Relaxed structures from a DFT study of Ta on Mo's site beside an adatom of H in free-standing monolayer 2H-MoTe2

They can include metastable forms and reference structures, such as a clean host or a free molecule. Learned potentials proposed many of the starting structures, and made any amorphous part.

A slab (HMo35TaTe72, charge -1, net moment 1 μB), relaxed in r2SCAN+rVV10:
109
Lattice="21.2375 0 0 -10.6187 18.3922 0 0 0 20" pbc="T T F"
Te 5.277 17.353 7.546
Te 3.532 2.043 7.599
Te 7.073 2.041 7.583
Te 10.614 2.041 7.572
Te 14.16 2.042 7.571
Te 0.004 2.065 7.589
Te 17.702 2.072 7.55
Te -1.765 5.117 7.59
Te 1.773 5.117 7.592
Te 5.305 5.11 7.588
Te 8.845 5.11 7.58
Te 12.388 5.113 7.571
Te 15.931 5.124 7.57
Te -3.534 8.182 7.58
Te 0.003 8.179 7.588
Te 3.54 8.18 7.589
Te 7.076 8.177 7.587
Te 10.617 8.179 7.583
Te 14.161 8.181 7.578
Te -5.306 11.243 7.583
Te -1.766 11.241 7.583
Te 1.772 11.241 7.587
Te 5.312 11.243 7.596
Te 8.844 11.242 7.591
Te 12.39 11.245 7.585
Te -7.078 14.302 7.589
Te -3.54 14.303 7.584
Te 0 14.3 7.58
Te 3.544 14.3 7.59
Te 7.09 14.303 7.609
Te 10.608 14.319 7.627
Te -8.829 17.356 7.596
Te -5.304 17.366 7.584
Te -1.772 17.365 7.574
Te 1.754 17.361 7.563
Te 8.816 17.354 7.612
Mo 17.622 0.034 9.311
Ta 0 0.001 9.43
Mo 3.574 -0.001 9.388
Mo -1.775 3.083 9.386
Mo 1.778 3.092 9.394
Mo 5.312 3.068 9.381
Mo 8.849 3.064 9.37
Mo 12.386 3.067 9.359
Mo 15.933 3.08 9.357
Mo -3.543 6.144 9.373
Mo 0.003 6.143 9.385
Mo 3.541 6.143 9.384
Mo 7.079 6.132 9.378
Mo 10.62 6.13 9.37
Mo 14.158 6.135 9.367
Mo -5.305 9.199 9.374
Mo -1.768 9.202 9.379
Mo 1.77 9.203 9.384
Mo 5.308 9.197 9.385
Mo 8.846 9.196 9.381
Mo 12.393 9.197 9.374
Mo 10.619 12.243 9.385
Mo -7.07 12.258 9.382
Mo -3.534 12.26 9.378
Mo 0.001 12.261 9.379
Mo 3.535 12.26 9.386
Mo 7.078 12.258 9.397
Mo -8.825 15.304 9.403
Mo -5.303 15.321 9.382
Mo -1.767 15.324 9.373
Mo 1.764 15.329 9.372
Mo 5.312 15.32 9.386
Mo 8.831 15.311 9.436
Mo -3.529 18.386 9.374
Mo -0.002 18.386 9.365
Mo 3.516 18.377 9.354
Te 14.161 2.04 11.14
Te 3.543 2.045 11.177
Te 7.084 2.041 11.167
Te 10.623 2.042 11.157
Te 17.693 2.039 11.153
Te -0.001 2.099 11.22
Te -1.778 5.122 11.174
Te 1.775 5.127 11.184
Te 5.311 5.11 11.174
Te 8.853 5.106 11.164
Te 12.391 5.105 11.159
Te 15.926 5.109 11.161
Te -3.539 8.179 11.171
Te -0.001 8.182 11.177
Te 3.539 8.18 11.179
Te 7.08 8.171 11.175
Te 10.623 8.17 11.165
Te 14.162 8.172 11.165
Te -5.302 11.236 11.172
Te -1.768 11.242 11.174
Te 1.766 11.243 11.179
Te 5.303 11.236 11.182
Te 8.851 11.23 11.184
Te 12.397 11.232 11.174
Te -7.06 14.291 11.189
Te -3.532 14.303 11.171
Te 0.001 14.306 11.169
Te 3.532 14.31 11.173
Te 7.055 14.292 11.205
Te 10.633 14.28 11.183
Te -8.787 17.352 11.215
Te -5.287 17.367 11.177
Te -1.763 17.368 11.167
Te 1.764 17.372 11.164
Te 5.296 17.385 11.152
Te 8.878 17.309 11.344
H 10.039 16.576 12.454

A slab (HMo35TaTe72, charge -1, net moment 1 μB), relaxed in HSE06:
109
Lattice="21.0747 0 0 -10.5374 18.2512 0 0 0 20" pbc="T T F"
Te -1.748 5.141 8.142
Te 3.508 2.031 8.188
Te 7.032 2.032 8.171
Te 10.551 2.029 8.189
Te 14.072 2.016 8.213
Te 0.002 2.074 8.198
Te 1.759 5.093 8.18
Te 5.272 5.073 8.174
Te 8.791 5.071 8.173
Te 12.312 5.06 8.197
Te 15.829 5.051 8.212
Te -3.512 8.123 8.183
Te 0.007 8.138 8.168
Te 3.519 8.121 8.165
Te 7.032 8.113 8.175
Te 10.544 8.11 8.181
Te 14.057 8.107 8.176
Te -5.266 11.155 8.171
Te -1.757 11.162 8.162
Te 1.751 11.156 8.164
Te 5.27 11.154 8.189
Te 8.78 11.159 8.191
Te 12.294 11.155 8.181
Te -7.015 14.185 8.173
Te -3.51 14.196 8.167
Te -0.003 14.197 8.176
Te 3.496 14.178 8.187
Te 7.007 14.188 8.217
Te 10.524 14.213 8.233
Te -8.734 17.209 8.161
Te -5.255 17.236 8.172
Te -1.756 17.238 8.163
Te 1.746 17.235 8.196
Te 17.614 1.981 8.341
Te 5.237 17.209 8.269
Te 8.721 17.224 8.266
Mo 7.041 -0.002 9.956
Mo 5.28 3.044 9.958
Mo 8.786 3.046 9.962
Mo 12.306 3.03 9.986
Mo 15.787 3.05 10.022
Mo 1.784 3.089 9.976
Mo -1.694 3.232 10.002
Mo -3.486 6.109 9.979
Mo 0 6.132 9.965
Mo 3.52 6.107 9.957
Mo 7.034 6.085 9.959
Mo 10.542 6.081 9.966
Mo 14.065 6.095 9.976
Mo -5.271 9.136 9.963
Mo 1.764 9.141 9.955
Mo 5.27 9.12 9.961
Mo 8.784 9.123 9.967
Mo 12.305 9.122 9.964
Mo -1.75 9.151 9.958
Mo 10.544 12.15 9.979
Mo -7.012 12.162 9.963
Mo -3.506 12.17 9.955
Mo -0.006 12.165 9.956
Mo 3.49 12.152 9.968
Mo 7.019 12.157 9.989
Mo 5.219 15.142 10.015
Mo -8.73 15.19 9.983
Mo -5.256 15.202 9.959
Mo -1.759 15.213 9.957
Mo 1.742 15.196 9.976
Mo 8.741 15.167 10.031
Ta -10.478 18.232 10.013
Mo -6.986 18.245 9.967
Mo -0.021 18.244 9.968
Mo 3.459 18.247 10.015
Mo 6.938 18.153 10.146
Te 3.524 2.033 11.744
Te 7.029 2.029 11.744
Te 5.272 5.074 11.74
Te 8.784 5.071 11.749
Te -3.507 8.143 11.75
Te 0.01 8.148 11.748
Te 3.515 8.119 11.748
Te 7.028 8.106 11.748
Te 10.544 8.11 11.748
Te -5.259 11.158 11.749
Te -1.758 11.164 11.749
Te -3.508 14.194 11.745
Te -0.022 14.185 11.749
Te -5.242 17.234 11.747
Te 10.528 2.027 11.753
Te 14.038 2.031 11.804
Te 0.036 2.096 11.8
Te 17.636 2.135 11.758
Te 1.768 5.108 11.75
Te 12.3 5.075 11.754
Te 15.821 5.1 11.774
Te -1.729 5.181 11.82
Te 14.057 8.121 11.758
Te 1.739 11.145 11.752
Te 5.255 11.134 11.754
Te 8.787 11.139 11.764
Te 12.308 11.145 11.755
Te 3.454 14.135 11.784
Te 6.997 14.15 11.807
Te -6.992 14.177 11.763
Te 10.568 14.175 11.763
Te 5.065 17.111 11.831
Te -8.682 17.201 11.811
Te -1.77 17.232 11.754
Te 1.688 17.221 11.775
H 6.904 18.095 11.84
Te 8.884 17.156 11.858

A slab (HMo35TaTe72, charge -1, net moment 1 μB), relaxed in HSE06:
109
Lattice="21.0747 0 0 -10.5374 18.2512 0 0 0 20" pbc="T T F"
Te 7.016 2.044 8.19
Te 10.533 2.029 8.175
Te 14.053 2.028 8.171
Te 17.581 2.018 8.2
Te 0.021 2.063 8.195
Te 3.518 2.091 8.158
Te -1.755 5.08 8.175
Te 1.762 5.09 8.196
Te 5.272 5.092 8.182
Te 8.78 5.076 8.173
Te 12.293 5.07 8.17
Te 15.809 5.067 8.17
Te -3.511 8.114 8.167
Te 0.001 8.118 8.172
Te 3.509 8.124 8.171
Te 7.016 8.116 8.174
Te 10.531 8.109 8.17
Te 14.048 8.116 8.173
Te 5.255 11.15 8.169
Te 8.762 11.138 8.18
Te -5.265 11.154 8.171
Te -1.754 11.152 8.174
Te 1.754 11.155 8.172
Te 12.276 11.154 8.187
Te -7.022 14.191 8.22
Te -3.487 14.182 8.152
Te 0.003 14.194 8.173
Te 3.507 14.191 8.172
Te 7.009 14.18 8.193
Te 10.482 14.158 8.151
Te -5.259 17.24 8.218
Te -1.754 17.235 8.175
Te 1.755 17.235 8.168
Te 5.26 17.232 8.174
Te 8.762 17.202 8.194
Te -8.695 17.188 8.258
Ta 0.002 -0.001 10.024
Mo 7.061 0.016 9.97
Mo 3.593 0.163 10.003
Mo 12.295 3.041 9.955
Mo 15.804 3.044 9.961
Mo -1.754 3.081 9.98
Mo 1.793 3.079 9.994
Mo 5.259 3.081 9.98
Mo 8.784 3.057 9.962
Mo -3.515 6.093 9.957
Mo -0.008 6.106 9.968
Mo 3.522 6.118 9.97
Mo 7.03 6.098 9.965
Mo 10.537 6.085 9.958
Mo 14.052 6.083 9.954
Mo -5.26 9.125 9.955
Mo -1.754 9.125 9.958
Mo 1.754 9.132 9.962
Mo 5.257 9.133 9.963
Mo 8.772 9.113 9.963
Mo 12.281 9.117 9.959
Mo 6.998 12.142 9.967
Mo 14.056 12.128 9.966
Mo -3.501 12.17 9.961
Mo 0.004 12.166 9.959
Mo 3.506 12.165 9.961
Mo 10.499 12.158 9.976
Mo 12.184 15.057 10
Mo -5.181 15.164 9.978
Mo -1.751 15.197 9.963
Mo 1.757 15.208 9.958
Mo 5.246 15.206 9.966
Mo 8.766 15.157 9.99
Mo 0.006 18.246 9.957
Mo 3.504 18.249 9.958
Mo 6.992 18.23 9.979
Te 7.032 2.046 11.75
Te 10.539 2.028 11.74
Te 14.047 2.029 11.742
Te 17.559 2.029 11.746
Te 8.786 5.078 11.75
Te 12.296 5.07 11.74
Te 15.804 5.073 11.743
Te -3.514 8.116 11.745
Te 10.534 8.105 11.749
Te 14.05 8.112 11.737
Te -5.258 11.142 11.749
Te -1.752 11.15 11.745
Te 12.282 11.14 11.746
Te -6.996 14.15 11.744
Te 0.007 14.193 11.746
Te -1.739 17.233 11.75
Te 1.753 17.236 11.746
Te 3.535 2.113 11.831
Te 0.004 2.153 11.797
Te -1.769 5.104 11.76
Te 1.764 5.118 11.758
Te 5.279 5.105 11.76
Te -0.003 8.127 11.753
Te 3.508 8.132 11.759
Te 7.017 8.117 11.752
Te 5.249 11.147 11.758
Te 8.756 11.128 11.756
Te 1.752 11.156 11.75
Te 10.472 14.132 11.831
Te -3.471 14.172 11.783
Te 3.498 14.19 11.752
Te 6.986 14.164 11.756
Te -8.55 17.101 11.766
Te -5.212 17.236 11.751
Te 5.233 17.231 11.759
Te 8.674 17.169 11.794
H -10.237 18.075 11.849

A slab (HMo35TaTe72, charge -2), relaxed in r2SCAN+rVV10:
109
Lattice="21.2375 0 0 -10.6187 18.3922 0 0 0 20" pbc="T T F"
Te 3.532 2.041 7.626
Te 7.076 2.038 7.621
Te 10.623 2.039 7.616
Te 14.17 2.038 7.62
Te 17.714 2.041 7.626
Te 0.004 2.076 7.607
Te -1.765 5.12 7.619
Te 1.773 5.12 7.619
Te 5.305 5.11 7.616
Te 8.848 5.108 7.609
Te 12.397 5.109 7.61
Te 15.941 5.11 7.616
Te -3.529 8.182 7.616
Te 0.004 8.181 7.621
Te 3.537 8.182 7.616
Te 7.07 8.174 7.606
Te 10.623 8.181 7.601
Te 14.175 8.174 7.606
Te -5.298 11.246 7.618
Te -1.763 11.242 7.624
Te 1.77 11.242 7.624
Te 5.306 11.246 7.618
Te 8.83 11.236 7.581
Te 12.414 11.237 7.582
Te -7.085 14.306 7.646
Te -3.542 14.302 7.632
Te 0.004 14.301 7.627
Te 3.549 14.302 7.631
Te 7.093 14.305 7.646
Te 10.623 14.322 7.637
Te -8.82 17.338 7.631
Te 8.828 17.338 7.631
Te -5.3 17.361 7.619
Te -1.765 17.363 7.621
Te 1.773 17.363 7.621
Te 5.308 17.361 7.619
Mo 10.621 12.229 9.324
Ta 0.003 0.009 9.441
Mo 3.578 0.003 9.413
Mo 17.668 0.003 9.413
Mo -1.77 3.097 9.418
Mo 1.779 3.096 9.418
Mo 5.308 3.071 9.41
Mo 8.853 3.066 9.405
Mo 12.393 3.066 9.405
Mo 15.936 3.071 9.41
Mo -3.533 6.145 9.411
Mo 0.004 6.145 9.415
Mo 3.542 6.145 9.41
Mo 7.079 6.133 9.402
Mo 10.622 6.132 9.394
Mo 14.167 6.134 9.402
Mo -5.298 9.199 9.407
Mo -1.763 9.202 9.416
Mo 1.771 9.201 9.416
Mo 5.305 9.199 9.406
Mo 8.842 9.2 9.386
Mo 12.404 9.199 9.386
Mo -7.067 12.247 9.413
Mo 7.076 12.245 9.412
Mo -3.528 12.254 9.42
Mo 0.004 12.259 9.421
Mo 3.536 12.254 9.42
Mo -5.299 15.329 9.427
Mo -1.763 15.323 9.419
Mo 1.771 15.322 9.419
Mo 5.306 15.329 9.427
Mo -3.528 18.383 9.413
Mo 0.004 18.388 9.412
Mo 3.537 18.384 9.413
Mo 8.871 15.308 9.468
Mo 12.376 15.307 9.468
Te 3.538 2.046 11.204
Te 7.081 2.045 11.197
Te 10.623 2.047 11.198
Te 14.165 2.045 11.198
Te 17.708 2.046 11.204
Te 0.004 2.096 11.243
Te -1.769 5.126 11.21
Te 1.778 5.126 11.21
Te 5.313 5.114 11.199
Te 8.855 5.115 11.192
Te 12.391 5.115 11.191
Te 15.933 5.114 11.199
Te -3.538 8.181 11.206
Te 0.004 8.18 11.211
Te 3.546 8.181 11.206
Te 7.088 8.183 11.191
Te 10.623 8.187 11.174
Te 14.157 8.183 11.192
Te -5.308 11.234 11.209
Te -1.763 11.237 11.216
Te 1.771 11.237 11.216
Te 5.316 11.234 11.208
Te 8.882 11.255 11.178
Te 12.363 11.255 11.177
Te -7.065 14.284 11.22
Te -3.533 14.3 11.214
Te 0.004 14.303 11.213
Te 3.541 14.3 11.214
Te 7.073 14.284 11.219
Te -5.297 17.374 11.218
Te -1.764 17.369 11.209
Te 1.772 17.369 11.208
Te 5.306 17.373 11.217
Te -8.811 17.364 11.258
Te 8.819 17.364 11.259
Te 10.623 14.394 11.364
H 10.622 15.945 12.419

A slab (HMo35TaTe72, charge -2), relaxed in r2SCAN+rVV10:
109
Lattice="21.2375 0 0 -10.6187 18.3922 0 0 0 20" pbc="T T F"
Te 3.526 2.043 7.624
Te 7.07 2.04 7.618
Te 10.616 2.041 7.614
Te 14.164 2.04 7.618
Te 17.708 2.042 7.624
Te -0.002 2.078 7.606
Te -1.771 5.122 7.616
Te 1.767 5.122 7.616
Te 5.299 5.112 7.613
Te 8.842 5.111 7.606
Te 12.391 5.111 7.606
Te 15.935 5.112 7.613
Te -3.535 8.184 7.613
Te -0.002 8.183 7.618
Te 3.531 8.184 7.613
Te 7.065 8.177 7.603
Te 10.617 8.184 7.598
Te 14.169 8.177 7.604
Te -5.305 11.249 7.617
Te -1.769 11.245 7.622
Te 1.764 11.245 7.621
Te 5.3 11.249 7.616
Te 8.825 11.24 7.581
Te 12.408 11.239 7.58
Te -7.092 14.308 7.646
Te -3.549 14.305 7.63
Te -0.002 14.304 7.624
Te 3.544 14.305 7.63
Te 7.087 14.308 7.644
Te 10.615 14.324 7.637
Te -8.826 17.339 7.63
Te 8.822 17.34 7.63
Te -5.307 17.364 7.618
Te -1.771 17.365 7.619
Te 1.767 17.365 7.618
Te 5.303 17.364 7.617
Mo 10.618 12.233 9.324
Ta -0.001 0.011 9.44
Mo 3.571 0.005 9.412
Mo 17.662 0.005 9.411
Mo -1.777 3.098 9.416
Mo 1.772 3.099 9.416
Mo 5.303 3.073 9.407
Mo 8.846 3.068 9.402
Mo 12.387 3.068 9.402
Mo 15.931 3.072 9.407
Mo -3.539 6.148 9.407
Mo -0.002 6.147 9.412
Mo 3.535 6.147 9.408
Mo 7.073 6.137 9.399
Mo 10.617 6.134 9.391
Mo 14.16 6.136 9.399
Mo -5.304 9.201 9.404
Mo -1.77 9.203 9.413
Mo 1.765 9.204 9.413
Mo 5.3 9.201 9.404
Mo 8.836 9.202 9.384
Mo 12.397 9.203 9.385
Mo 7.069 12.25 9.411
Mo 14.163 12.248 9.412
Mo -3.535 12.257 9.418
Mo -0.002 12.261 9.418
Mo 3.53 12.256 9.418
Mo -5.305 15.332 9.426
Mo -1.769 15.325 9.417
Mo 1.765 15.325 9.417
Mo 5.301 15.332 9.425
Mo -3.535 18.387 9.411
Mo -0.002 18.39 9.41
Mo 3.53 18.386 9.411
Mo 8.863 15.31 9.467
Mo 12.367 15.31 9.467
Te 3.532 2.049 11.202
Te 7.075 2.048 11.195
Te 10.617 2.05 11.195
Te 14.158 2.048 11.194
Te 17.702 2.048 11.202
Te -0.002 2.099 11.241
Te -1.776 5.128 11.207
Te 1.771 5.129 11.208
Te 5.307 5.117 11.196
Te 8.849 5.118 11.189
Te 12.385 5.117 11.189
Te 15.927 5.116 11.196
Te -3.543 8.183 11.203
Te -0.002 8.182 11.207
Te 3.539 8.183 11.203
Te 7.082 8.185 11.19
Te 10.617 8.189 11.172
Te 14.151 8.185 11.189
Te -5.314 11.236 11.207
Te -1.77 11.239 11.213
Te 1.765 11.239 11.213
Te 5.309 11.236 11.206
Te 8.876 11.257 11.176
Te 12.358 11.257 11.178
Te -7.072 14.286 11.218
Te -3.539 14.303 11.213
Te -0.002 14.305 11.21
Te 3.535 14.303 11.211
Te 7.066 14.286 11.219
Te -5.304 17.377 11.216
Te -1.77 17.372 11.206
Te 1.766 17.372 11.206
Te 5.299 17.376 11.216
Te -8.817 17.366 11.259
Te 8.813 17.366 11.258
Te 10.615 14.396 11.363
H 10.621 15.947 12.42

A slab (HMo35TaTe72), relaxed in r2SCAN+rVV10:
109
Lattice="21.2375 0 0 -10.6187 18.3922 0 0 0 20" pbc="T T F"
Te 3.541 2.044 8.21
Te 7.076 2.042 8.204
Te 10.612 2.045 8.199
Te 0.025 2.096 8.154
Te 14.146 2.051 8.198
Te 17.662 2.067 8.169
Te -1.775 5.094 8.21
Te 1.779 5.121 8.204
Te 5.308 5.111 8.205
Te 8.842 5.111 8.204
Te 12.378 5.114 8.201
Te 15.917 5.119 8.199
Te -3.538 8.169 8.202
Te 0.001 8.169 8.202
Te 3.541 8.178 8.201
Te 7.076 8.176 8.207
Te 10.614 8.177 8.205
Te 14.154 8.178 8.204
Te -5.305 11.235 8.202
Te -1.765 11.235 8.2
Te 1.775 11.238 8.202
Te 5.309 11.237 8.2
Te 8.848 11.238 8.205
Te 12.389 11.24 8.206
Te -7.075 14.298 8.204
Te -3.535 14.301 8.201
Te 0.007 14.303 8.197
Te 3.549 14.309 8.199
Te 7.079 14.292 8.202
Te 10.624 14.302 8.208
Te 8.822 17.327 8.153
Te -8.832 17.362 8.189
Te -5.304 17.369 8.203
Te -1.765 17.368 8.198
Te 1.776 17.372 8.197
Te 5.323 17.384 8.204
Mo 3.556 0.003 10
Mo 10.624 0 9.992
Mo 14.164 0.01 9.992
Mo 17.717 0.024 9.996
Ta 21.211 0.02 10
H 19.407 1.06 10
Mo 19.457 3.038 9.999
Mo 1.778 3.087 10.001
Mo 5.31 3.07 10
Mo 8.846 3.066 9.996
Mo 12.38 3.07 9.994
Mo 15.916 3.075 9.995
Mo -0.001 6.125 9.999
Mo 3.543 6.142 10.001
Mo 7.075 6.132 10
Mo 10.612 6.133 9.999
Mo 14.15 6.133 9.997
Mo 17.689 6.124 9.997
Mo -5.307 9.191 9.997
Mo -1.767 9.191 9.996
Mo 1.771 9.192 9.997
Mo 5.305 9.199 10
Mo 8.846 9.197 10.001
Mo 12.385 9.195 9.999
Mo -7.072 12.255 9.998
Mo -3.533 12.255 9.995
Mo 0.004 12.26 9.993
Mo 3.546 12.265 9.995
Mo 7.073 12.253 9.998
Mo 10.616 12.257 10
Mo -8.842 15.311 10
Mo -5.304 15.322 9.996
Mo -1.761 15.324 9.992
Mo 1.778 15.328 9.991
Mo 5.318 15.334 9.994
Mo 8.84 15.309 9.998
Mo -3.531 18.387 9.995
Te 3.542 2.043 11.791
Te 7.079 2.039 11.79
Te 10.614 2.042 11.789
Te 14.145 2.048 11.789
Te 0.023 2.096 11.847
Te 17.659 2.066 11.824
Te -1.776 5.095 11.786
Te 1.777 5.122 11.797
Te 5.308 5.11 11.796
Te 8.844 5.108 11.793
Te 12.38 5.111 11.792
Te 15.916 5.117 11.793
Te -3.537 8.17 11.791
Te 0 8.171 11.793
Te 3.539 8.18 11.797
Te 7.075 8.176 11.794
Te 10.615 8.176 11.795
Te 14.156 8.177 11.792
Te -5.302 11.235 11.791
Te -1.764 11.237 11.789
Te 1.773 11.241 11.787
Te 5.306 11.239 11.796
Te 8.847 11.239 11.796
Te 12.39 11.24 11.793
Te -7.072 14.299 11.793
Te -3.531 14.302 11.787
Te 0.008 14.304 11.786
Te 3.546 14.311 11.787
Te 7.075 14.294 11.792
Te 10.622 14.303 11.791
Te 8.818 17.326 11.842
Te -8.832 17.361 11.811
Te -5.301 17.367 11.791
Te -1.762 17.366 11.787
Te 1.776 17.371 11.785
Te 5.32 17.384 11.783

A slab (HMo35TaTe72), relaxed in HSE06:
109
Lattice="21.0747 0 0 -10.5374 18.2512 0 0 0 20" pbc="T T F"
Te 3.516 2.028 8.217
Te 7.026 2.028 8.212
Te 10.534 2.029 8.212
Te 14.039 2.033 8.212
Te 17.528 2.049 8.182
Te 0.02 2.084 8.162
Te -1.762 5.061 8.215
Te 1.764 5.083 8.21
Te 5.269 5.073 8.211
Te 8.778 5.072 8.212
Te 12.288 5.074 8.212
Te 15.797 5.078 8.211
Te -3.511 8.109 8.213
Te -0.001 8.109 8.212
Te 3.513 8.117 8.209
Te 7.022 8.114 8.212
Te 10.534 8.115 8.212
Te 14.048 8.115 8.212
Te -5.264 11.151 8.212
Te -1.753 11.152 8.212
Te 1.758 11.153 8.214
Te 5.265 11.152 8.209
Te 8.779 11.153 8.211
Te 12.294 11.154 8.212
Te -7.018 14.189 8.211
Te -3.507 14.193 8.213
Te 0.004 14.195 8.213
Te 3.515 14.199 8.213
Te 7.018 14.184 8.211
Te 10.54 14.194 8.217
Te -8.753 17.222 8.187
Te -5.259 17.236 8.212
Te -1.75 17.236 8.212
Te 1.76 17.238 8.214
Te 5.274 17.247 8.215
Te 8.743 17.193 8.163
Mo 3.533 0.003 9.999
Mo 7.035 -0.001 10
Mo 10.542 0.002 10
Mo 14.053 0.008 10.001
Mo 17.568 0.02 10.001
Ta 21.06 0.01 10
H 19.244 1.059 10.001
Mo 5.272 3.047 9.999
Mo 8.781 3.044 9.999
Mo 12.288 3.046 10
Mo 15.795 3.049 10.001
Mo 19.305 3.028 10
Mo 1.768 3.066 9.999
Mo -0.003 6.079 9.999
Mo 3.516 6.095 9.999
Mo 7.023 6.087 9.999
Mo 10.534 6.087 9.999
Mo 14.044 6.088 10
Mo 17.557 6.078 10
Mo -5.267 9.122 10
Mo -1.755 9.123 10
Mo 1.756 9.123 9.999
Mo 5.265 9.129 9.999
Mo 8.778 9.128 9.999
Mo 12.292 9.126 9.999
Mo -7.019 12.162 9.999
Mo -3.508 12.164 10
Mo 0.002 12.167 10
Mo 3.515 12.17 10
Mo 7.018 12.16 9.999
Mo 10.535 12.163 9.999
Mo -8.772 15.192 9.999
Mo -5.262 15.206 9.999
Mo -1.75 15.208 10
Mo 1.76 15.211 10.001
Mo 5.272 15.216 10
Mo 8.767 15.189 10
Te 3.516 2.028 11.781
Te 7.026 2.029 11.786
Te 10.533 2.03 11.787
Te 14.039 2.033 11.789
Te 17.528 2.049 11.819
Te 0.021 2.084 11.837
Te -1.761 5.061 11.785
Te 1.764 5.083 11.788
Te 5.269 5.073 11.787
Te 8.778 5.073 11.786
Te 12.287 5.075 11.787
Te 15.797 5.079 11.789
Te -3.511 8.109 11.787
Te -0.001 8.108 11.787
Te 3.513 8.116 11.79
Te 7.022 8.114 11.786
Te 10.534 8.115 11.786
Te 14.047 8.116 11.787
Te -5.265 11.151 11.787
Te -1.753 11.152 11.787
Te 1.758 11.153 11.786
Te 5.265 11.152 11.79
Te 8.779 11.153 11.787
Te 12.294 11.154 11.786
Te -7.019 14.189 11.787
Te -3.508 14.193 11.786
Te 0.004 14.195 11.788
Te 3.515 14.198 11.787
Te 7.018 14.183 11.789
Te 10.54 14.194 11.781
Te -8.752 17.221 11.811
Te -5.259 17.237 11.787
Te -1.751 17.237 11.787
Te 1.76 17.238 11.788
Te 5.274 17.247 11.786
Te 8.744 17.192 11.838

A slab (HMo35TaTe72, charge +1, net moment 1 μB), relaxed in HSE06:
109
Lattice="21.0747 0 0 -10.5374 18.2512 0 0 0 20" pbc="T T F"
Te 10.531 2.032 8.146
Te -1.762 5.092 8.136
Te 8.78 5.073 8.149
Te 3.516 8.117 8.147
Te 10.534 8.112 8.149
Te 14.043 8.115 8.146
Te 5.266 11.148 8.148
Te -1.759 11.157 8.147
Te -0.005 14.196 8.147
Te 5.246 17.231 8.136
Te 3.511 2.024 8.191
Te 7.026 2.033 8.156
Te 14.044 2.03 8.153
Te 17.562 2.028 8.194
Te 0.002 2.068 8.207
Te 1.763 5.081 8.167
Te 5.268 5.067 8.168
Te 12.291 5.071 8.152
Te 15.802 5.074 8.152
Te -3.517 8.113 8.154
Te 0 8.11 8.162
Te 7.025 8.112 8.151
Te -5.27 11.153 8.152
Te 1.755 11.154 8.15
Te 8.784 11.156 8.169
Te 12.29 11.15 8.157
Te -7.031 14.19 8.184
Te -3.516 14.197 8.156
Te 3.514 14.196 8.163
Te 7.018 14.184 8.167
Te 10.539 14.199 8.192
Te -8.739 17.213 8.166
Te -5.268 17.246 8.184
Te -1.756 17.239 8.152
Te 1.753 17.24 8.154
Te 8.747 17.215 8.208
Mo 10.535 0.007 9.938
Mo 8.782 3.048 9.942
Mo 12.286 3.037 9.938
Mo -3.509 6.08 9.944
Mo 3.512 6.106 9.949
Mo 7.03 6.088 9.942
Mo 10.534 6.086 9.938
Mo 14.05 6.093 9.938
Mo -1.76 9.134 9.939
Mo 1.764 9.128 9.941
Mo 5.268 9.126 9.941
Mo 8.78 9.12 9.943
Mo 12.289 9.122 9.942
Mo 15.799 9.124 9.938
Mo -3.512 12.167 9.941
Mo -0.003 12.169 9.938
Mo 3.514 12.16 9.941
Mo -1.756 15.209 9.941
Mo 1.746 15.208 9.939
Mo 3.517 18.249 9.944
Mo 3.52 0.001 9.992
Mo 7.045 0.011 9.951
Mo 5.279 3.035 9.961
Mo -1.779 3.128 9.971
Mo 1.791 3.083 9.981
Mo 15.786 3.054 9.95
Mo -0.016 6.076 9.953
Mo 14.05 12.145 9.951
Mo 7.005 12.157 9.95
Mo 10.549 12.162 9.962
Mo -8.777 15.203 9.993
Mo -5.258 15.203 9.959
Mo 5.268 15.227 9.953
Mo 8.761 15.158 9.982
Ta -10.488 18.224 10.033
Mo 6.937 18.227 9.971
Te 7.045 2.035 11.744
Te 10.534 2.031 11.731
Te 14.033 2.031 11.734
Te 17.539 2.041 11.735
Te 5.276 5.082 11.732
Te 8.784 5.075 11.731
Te 12.29 5.072 11.723
Te 15.795 5.083 11.734
Te -3.518 8.12 11.725
Te -0.001 8.124 11.726
Te 3.516 8.127 11.738
Te 7.025 8.112 11.732
Te 10.535 8.107 11.731
Te 14.045 8.113 11.731
Te -5.26 11.141 11.734
Te 5.257 11.142 11.739
Te 8.774 11.141 11.733
Te 12.297 11.133 11.745
Te -1.755 11.157 11.731
Te 1.752 11.156 11.728
Te -3.499 14.187 11.739
Te -0.003 14.193 11.731
Te 3.501 14.19 11.726
Te -5.216 17.237 11.75
Te -1.741 17.236 11.733
Te 1.746 17.238 11.725
Te 3.535 2.047 11.769
Te -0.006 2.178 11.777
Te -1.775 5.125 11.775
Te 1.77 5.117 11.755
Te -6.997 14.15 11.75
Te 6.99 14.16 11.756
Te 10.532 14.167 11.769
Te 5.211 17.226 11.776
Te 8.648 17.167 11.777
Te -8.594 17.13 11.853
H -10.324 18.129 11.864
